Relaxed structures from a DFT study of the reaction C4H9S* + H2 → BuSH + H* at a full inhibitor layer of butanethiol (bound by BuSH → C4H9S* + ½ H2; 5.7 per nm²) on bare Ru(0001)

They can include metastable forms and reference structures, such as a clean host or a free molecule. Learned potentials proposed many of the starting structures, and made any amorphous part.

A slab (C32H73Ru100S8), relaxed in r2SCAN+rVV10 with the first 50 atoms held:
213
Lattice="13.485 0 0 -6.7425 11.6784 0 0 0 30" pbc="T T F"
Ru 0 1.557 6
Ru 2.697 1.557 6
Ru 5.394 1.557 6
Ru 8.091 1.557 6
Ru 10.788 1.557 6
Ru -1.349 3.893 6
Ru 1.348 3.893 6
Ru 4.045 3.893 6
Ru 6.742 3.893 6
Ru 9.439 3.893 6
Ru -2.697 6.229 6
Ru 0 6.229 6
Ru 2.697 6.229 6
Ru 5.394 6.229 6
Ru 8.091 6.229 6
Ru -4.046 8.564 6
Ru -1.349 8.564 6
Ru 1.348 8.564 6
Ru 4.045 8.564 6
Ru 6.742 8.564 6
Ru -5.394 10.9 6
Ru -2.697 10.9 6
Ru 0 10.9 6
Ru 2.697 10.9 6
Ru 5.394 10.9 6
Ru 1.348 0.779 8.126
Ru 4.045 0.779 8.126
Ru 6.742 0.779 8.126
Ru 9.439 0.779 8.126
Ru 12.136 0.779 8.126
Ru 0 3.114 8.126
Ru 2.697 3.114 8.126
Ru 5.394 3.114 8.126
Ru 8.091 3.114 8.126
Ru 10.788 3.114 8.126
Ru -1.349 5.45 8.126
Ru 1.348 5.45 8.126
Ru 4.045 5.45 8.126
Ru 6.742 5.45 8.126
Ru 9.439 5.45 8.126
Ru -2.697 7.786 8.126
Ru 0 7.786 8.126
Ru 2.697 7.786 8.126
Ru 5.394 7.786 8.126
Ru 8.091 7.786 8.126
Ru -4.046 10.121 8.126
Ru -1.349 10.121 8.126
Ru 1.348 10.121 8.126
Ru 4.045 10.121 8.126
Ru 6.742 10.121 8.126
Ru 8.079 1.546 10.242
Ru 2.699 1.563 10.235
Ru 10.786 1.564 10.226
Ru -1.359 3.896 10.246
Ru 1.364 3.881 10.247
Ru 4.042 3.893 10.236
Ru 9.441 3.889 10.249
Ru -2.697 6.232 10.234
Ru -0.006 6.224 10.238
Ru 2.7 6.233 10.24
Ru 8.092 6.227 10.241
Ru -4.047 8.571 10.239
Ru -1.354 8.564 10.24
Ru 1.351 8.561 10.246
Ru 4.047 8.566 10.233
Ru -2.71 10.913 10.236
Ru 2.699 10.901 10.248
Ru 0.011 1.549 10.257
Ru 5.394 1.554 10.258
Ru 6.737 3.891 10.259
Ru 5.401 6.233 10.256
Ru 6.735 8.568 10.265
Ru -5.392 10.897 10.263
Ru -0.001 10.909 10.255
Ru 5.393 10.9 10.257
Ru 1.359 0.774 12.339
Ru 4.064 0.758 12.278
Ru 6.707 0.824 12.316
Ru 9.439 0.79 12.344
Ru 12.133 0.774 12.309
Ru 0.015 3.124 12.309
Ru 2.702 3.09 12.33
Ru 5.408 3.082 12.335
Ru 8.049 3.141 12.326
Ru 10.779 3.117 12.316
Ru -1.343 5.436 12.318
Ru 4.043 5.423 12.299
Ru 9.42 5.437 12.319
Ru 1.339 5.467 12.306
Ru 6.768 5.473 12.281
Ru -2.683 7.747 12.307
Ru -0.005 7.778 12.311
Ru 2.706 7.767 12.315
Ru 5.423 7.761 12.348
Ru 8.078 7.769 12.315
Ru -4.011 10.122 12.335
Ru 4.049 10.104 12.318
Ru -1.339 10.154 12.319
Ru 6.745 10.167 12.344
Ru 1.314 10.118 12.356
H 8.161 0.035 13.34
S -0.011 4.681 14.039
S -4.044 8.475 14.014
S 4.009 8.554 14.019
S 10.723 1.601 14.06
S 3.96 3.942 14.084
S -0.067 9.329 14.052
S 8.528 4.408 14.26
S -5.848 11.289 14.297
H 7.068 6.171 15.147
H 6.292 4.576 15.172
H 5.793 0.07 15.329
H 0.024 1.61 15.345
C 7.22 5.112 15.382
H 2.564 5.363 15.362
H 7.529 0.072 15.556
C 0.018 0.555 15.631
H 8.873 1.683 15.553
C 3.478 4.829 15.639
H 12.467 0.215 15.668
C 9.93 1.474 15.734
C -0.378 4.769 15.83
H 4.267 5.567 15.81
H -0.937 6.838 15.814
C -4.58 8.239 15.76
H 7.886 8.635 15.783
C 3.719 8.758 15.83
C -0.121 9.839 15.816
H -1.384 4.359 15.922
H 8.877 7.156 15.894
H 3.032 9.608 15.905
H 10.045 0.423 16.025
H 5.601 9.751 15.993
C -0.147 11.346 15.958
H 3.206 7.854 16.167
H -1.031 9.386 16.213
H 0.326 4.093 16.326
H 0.724 6.555 16.296
H 0.744 9.375 16.297
H 10.276 3.448 16.436
C -0.298 6.169 16.401
H -3.601 9.976 16.544
H 2.509 3.173 16.602
H 5.616 8.092 16.553
C 5.024 9.013 16.56
C 10.519 2.428 16.749
H -2.688 8.477 16.728
H 11.609 2.342 16.751
C 3.276 3.922 16.834
C 7.665 4.889 16.82
C -3.692 8.91 16.783
C 0.739 0.298 16.944
H 1.784 0.622 16.857
H 4.198 3.363 17.041
H 7.704 3.81 17.011
H 8.692 5.256 16.955
H -5.97 10.896 17.127
C 6.41 0.124 17.405
H 6.445 1.219 17.417
H 5.718 5.255 17.649
H 6.785 6.645 17.687
H 1.978 5.323 17.82
C 6.752 5.56 17.838
H -1.335 11.525 17.75
H -1.807 6.037 17.93
C -0.718 6.157 17.873
H 0.117 2.074 17.987
C 4.82 9.498 17.994
H 4.257 10.441 17.974
H 1.722 11.385 17.962
C 0.079 0.988 18.133
C 2.87 4.735 18.062
H 12.502 0.724 18.158
H 8.897 2.223 18.154
C 9.992 2.185 18.159
H -0.697 8.303 18.169
C -4.239 8.73 18.199
H 8.186 9.013 18.213
H 3.655 5.466 18.282
H -0.296 5.272 18.365
H 5.797 9.737 18.427
C 0.715 11.244 18.363
H 10.255 1.17 18.478
H -4.209 7.666 18.464
H 3.093 8.285 18.526
H 0.577 10.174 18.533
C -0.287 7.403 18.629
H 0.803 7.501 18.623
H 10.261 4.213 18.871
H 4.647 7.545 18.913
C 4.103 8.493 18.886
H -3.527 10.615 18.981
H 1.769 3.197 19.116
C 10.54 3.196 19.157
H 11.632 3.153 19.196
C -3.477 9.552 19.229
H 7.415 0.06 19.336
C 2.603 3.88 19.29
C 7.131 5.231 19.275
H -2.424 9.268 19.261
H 7.103 4.152 19.449
C 0.721 0.617 19.463
H 1.785 0.866 19.472
H 3.477 3.276 19.546
H 8.144 5.574 19.503
H -6.107 11.222 19.648
H -0.614 7.379 19.67
H 4.018 8.86 19.911
H 6.453 5.703 19.989
H 10.16 3.016 20.165
H 2.354 4.494 20.159
H -3.889 9.425 20.232
H 0.249 1.14 20.297

A slab (C32H73Ru100S8), relaxed in r2SCAN+rVV10 with the first 50 atoms held:
213
Lattice="13.485 0 0 -6.7425 11.6784 0 0 0 30" pbc="T T F"
Ru 0 1.557 6
Ru 2.697 1.557 6
Ru 5.394 1.557 6
Ru 8.091 1.557 6
Ru 10.788 1.557 6
Ru -1.348 3.893 6
Ru 1.348 3.893 6
Ru 4.045 3.893 6
Ru 6.742 3.893 6
Ru 9.44 3.893 6
Ru -2.697 6.228 6
Ru 0 6.228 6
Ru 2.697 6.228 6
Ru 5.394 6.228 6
Ru 8.091 6.228 6
Ru -4.045 8.564 6
Ru -1.348 8.564 6
Ru 1.348 8.564 6
Ru 4.045 8.564 6
Ru 6.742 8.564 6
Ru -5.394 10.9 6
Ru -2.697 10.9 6
Ru 0 10.9 6
Ru 2.697 10.9 6
Ru 5.394 10.9 6
Ru 1.348 0.779 8.126
Ru 4.045 0.779 8.126
Ru 6.742 0.779 8.126
Ru 9.44 0.779 8.126
Ru 12.136 0.779 8.126
Ru 0 3.114 8.126
Ru 2.697 3.114 8.126
Ru 5.394 3.114 8.126
Ru 8.091 3.114 8.126
Ru 10.788 3.114 8.126
Ru -1.348 5.45 8.126
Ru 1.348 5.45 8.126
Ru 4.045 5.45 8.126
Ru 6.742 5.45 8.126
Ru 9.44 5.45 8.126
Ru -2.697 7.786 8.126
Ru 0 7.786 8.126
Ru 2.697 7.786 8.126
Ru 5.394 7.786 8.126
Ru 8.091 7.786 8.126
Ru -4.045 10.121 8.126
Ru -1.348 10.121 8.126
Ru 1.348 10.121 8.126
Ru 4.045 10.121 8.126
Ru 6.742 10.121 8.126
Ru 8.078 1.545 10.242
Ru 2.699 1.562 10.235
Ru 10.786 1.563 10.226
Ru -1.358 3.895 10.247
Ru 1.365 3.881 10.248
Ru 4.044 3.892 10.235
Ru -2.697 6.232 10.234
Ru -0.006 6.223 10.238
Ru 2.7 6.233 10.24
Ru 8.093 6.226 10.241
Ru -4.047 8.571 10.239
Ru -1.354 8.563 10.24
Ru 1.351 8.56 10.247
Ru 4.047 8.566 10.233
Ru -2.709 10.913 10.236
Ru 2.7 10.9 10.248
Ru 0.011 1.548 10.256
Ru 5.394 1.553 10.259
Ru 6.737 3.89 10.259
Ru 9.443 3.889 10.25
Ru 5.401 6.233 10.255
Ru 6.736 8.567 10.264
Ru -5.391 10.896 10.263
Ru 0.001 10.909 10.256
Ru 5.393 10.9 10.257
Ru 1.359 0.774 12.339
Ru 4.064 0.757 12.278
Ru 6.708 0.825 12.317
Ru 9.438 0.789 12.345
Ru 12.134 0.773 12.308
Ru 0.017 3.123 12.309
Ru 2.702 3.089 12.33
Ru 5.41 3.081 12.336
Ru 8.053 3.141 12.326
Ru 10.78 3.116 12.316
Ru -1.343 5.436 12.319
Ru 4.043 5.424 12.298
Ru 9.421 5.435 12.321
Ru 1.339 5.467 12.307
Ru 6.766 5.475 12.279
Ru -2.681 7.746 12.308
Ru -0.005 7.778 12.311
Ru 2.705 7.766 12.315
Ru 5.423 7.761 12.348
Ru 8.077 7.767 12.316
Ru -4.011 10.122 12.336
Ru 4.049 10.104 12.318
Ru -1.339 10.155 12.32
Ru 6.744 10.165 12.343
Ru 1.314 10.116 12.356
H 8.161 0.037 13.342
S -0.007 4.68 14.039
S -4.042 8.47 14.013
S 4.011 8.553 14.018
S 10.73 1.595 14.058
S 3.968 3.941 14.076
S -0.069 9.327 14.051
S 8.556 4.39 14.264
S -5.842 11.281 14.294
H 7.09 6.15 15.143
H 6.318 4.554 15.166
H 5.798 0.055 15.367
H 0.027 1.594 15.356
C 7.243 5.092 15.378
H 2.577 5.323 15.396
H 7.537 0.061 15.565
C 0.024 0.538 15.634
H 8.895 1.659 15.569
H 12.473 0.194 15.67
C 9.955 1.458 15.74
C 3.501 4.796 15.652
C -0.344 4.755 15.837
H 4.284 5.54 15.825
H -0.883 6.83 15.838
C -4.566 8.226 15.762
H 7.9 8.622 15.793
C 3.731 8.741 15.831
C -0.103 9.821 15.819
H -1.35 4.35 15.942
H 8.891 7.142 15.891
H 3.048 9.592 15.919
H 10.081 0.408 16.027
H 5.617 9.725 15.993
C -0.13 11.327 15.978
H 3.216 7.834 16.161
H -1.007 9.363 16.223
H 0.364 4.07 16.316
H 0.778 6.527 16.313
H 0.768 9.355 16.284
H 10.304 3.435 16.429
C -0.248 6.15 16.417
H 5.629 8.06 16.537
H 2.571 3.107 16.594
C 5.04 8.984 16.556
H -3.578 9.957 16.55
C 10.546 2.416 16.749
H -2.671 8.453 16.728
H 11.635 2.329 16.753
C 3.328 3.865 16.832
C 7.686 4.869 16.817
C -3.673 8.89 16.785
C 0.748 0.271 16.944
H 1.793 0.596 16.857
H 4.261 3.318 17.019
H 7.733 3.79 17.006
H 8.708 5.244 16.958
H -5.959 10.867 17.116
C 6.45 0.085 17.434
H 6.468 1.181 17.46
H 5.731 5.22 17.63
H 6.791 6.614 17.691
C 6.761 5.528 17.833
H -1.283 11.465 17.797
H 2.004 5.205 17.869
C -0.664 6.135 17.89
H 0.14 2.036 18.017
H -1.752 6.013 17.95
C 4.844 9.456 17.996
H 4.28 10.397 17.987
H 1.78 11.392 17.95
C 0.093 0.947 18.144
C 2.922 4.645 18.081
H 12.514 0.691 18.165
H 8.921 2.215 18.152
C 10.017 2.184 18.161
H -0.647 8.28 18.188
C -4.22 8.708 18.2
H 8.211 9.012 18.218
H 3.686 5.399 18.298
H -0.238 5.25 18.379
H 5.823 9.693 18.425
C 0.784 11.211 18.363
H 10.285 1.174 18.491
H -4.211 7.641 18.455
H 3.128 8.224 18.517
H 0.679 10.135 18.508
C -0.231 7.381 18.645
H 0.858 7.482 18.632
H 10.271 4.22 18.849
H 4.688 7.499 18.91
C 4.134 8.442 18.883
H -3.466 10.57 18.999
H 1.902 3.047 19.126
C 10.555 3.209 19.149
H 11.647 3.173 19.192
C -3.441 9.504 19.237
H 7.486 0.002 19.348
C 2.712 3.758 19.299
C 7.126 5.186 19.271
H -2.394 9.196 19.266
H 7.094 4.105 19.435
C 0.734 0.546 19.465
H 1.801 0.777 19.474
H 3.613 3.183 19.525
H 8.137 5.524 19.511
H -6.11 11.149 19.635
H -0.553 7.355 19.688
H 4.04 8.806 19.908
H 6.442 5.653 19.982
H 10.172 3.039 20.157
H 2.457 4.344 20.184
H -3.855 9.376 20.239
H 0.274 1.063 20.31
